Relaxed surfaces of CoPd2Be15 (P3m1)

Miller indices refer to the conventional cell with roughly a = 4.2 Å, c = 10.3 Å. A slab's termination, or an adsorbate's site, needn't be the most stable one. Unless it was free, the lattice is the bulk crystal's, which may come from another functional.

A (0001) slab (15 Be, 1 Co and 2 Pd atoms), relaxed in r2SCAN with the first 6 atoms held:
18
Lattice="4.1727 0 0 -2.0864 3.6137 0 0 0 23.2074" pbc="T T F"
Be 0 2.409 10.597
Be 2.086 1.205 10.972
Co 0 0 11.382
Be -1.035 1.812 12.598
Be 1.035 1.812 12.598
Be 0 3.604 12.598
Be 0 0 7.468
Be 2.086 1.205 7.476
Pd 0 2.409 8.014
Be 1.029 0.594 9.334
Be 3.143 0.594 9.334
Be 2.086 2.425 9.334
Be 0 0 13.784
Be 0 2.409 14.343
Pd 2.086 1.205 14.783
Be 0 1.158 15.978
Be -1.084 3.035 15.978
Be 1.084 3.035 15.978

A (0001) slab (15 Be, 1 Co and 2 Pd atoms), relaxed in r2SCAN with the first 6 atoms held:
18
Lattice="4.1727 0 0 -2.0864 3.6137 0 0 0 23.2954" pbc="T T F"
Be 2.086 1.205 10.697
Be 0 0 11.124
Pd 0 2.409 11.539
Be 1.032 0.596 12.892
Be 3.141 0.596 12.892
Be 2.086 2.422 12.892
Be 0 0 7.505
Be 0 2.409 7.523
Pd 2.086 1.205 8.126
Be 0 1.206 9.385
Be -1.042 3.011 9.385
Be 1.042 3.011 9.385
Be 0 2.409 14.088
Be 2.086 1.205 14.516
Co 0 0 14.994
Be -1.002 1.83 16.03
Be 1.002 1.83 16.03
Be 0 3.567 16.03

A (10-10) slab (45 Be, 3 Co and 6 Pd atoms), relaxed in r2SCAN with the first 22 atoms held:
54
Lattice="4.1727 0 0 0 10.2341 0 0 0 25.131" pbc="T T F"
Co 2.086 0.005 10.754
Be 0 1.221 10.764
Be 2.086 2.439 10.754
Be 2.086 6.423 10.754
Be 1.046 4.69 11.354
Be 3.127 4.69 11.354
Be 2.086 8.191 11.945
Be 0 2.954 11.958
Pd 0 6.838 11.958
Be 0 9.454 11.958
Be 1.035 1.221 12.556
Be 3.138 1.221 12.556
Pd 2.086 3.407 13.163
Be 0 4.69 13.166
Be 2.086 5.996 13.163
Be 2.086 9.829 13.163
Be 1.032 8.191 13.772
Be 3.141 8.191 13.772
Co 0 0.005 14.367
Be 2.086 1.221 14.377
Be 0 2.439 14.367
Be 0 6.423 14.367
Be 0 6.496 7.251
Be 1.008 4.803 7.757
Be 3.165 4.803 7.757
Pd 2.086 6.913 8.344
Be 0 8.263 8.28
Be 2.086 2.939 8.413
Be 2.086 9.395 8.672
Be 1.087 1.198 8.964
Be 3.085 1.198 8.964
Pd 0 3.382 9.483
Be 2.086 4.718 9.509
Be 0 6.002 9.587
Be 0 9.824 9.628
Be 1.05 8.184 10.17
Be 3.123 8.184 10.17
Be 1.044 4.714 14.999
Be 3.128 4.714 14.999
Be 2.086 9.451 15.499
Be 2.086 2.977 15.559
Pd 2.086 6.818 15.627
Be 0 8.135 15.589
Be 1.047 1.22 16.124
Be 3.125 1.22 16.124
Be 0 5.978 16.558
Pd 0 3.442 16.77
Be 0 9.839 16.829
Be 2.086 4.694 16.941
Be 1.1 8.213 17.334
Be 3.073 8.213 17.334
Co 2.086 0.054 17.709
Be 2.086 2.414 17.658
Be 0 1.412 17.967
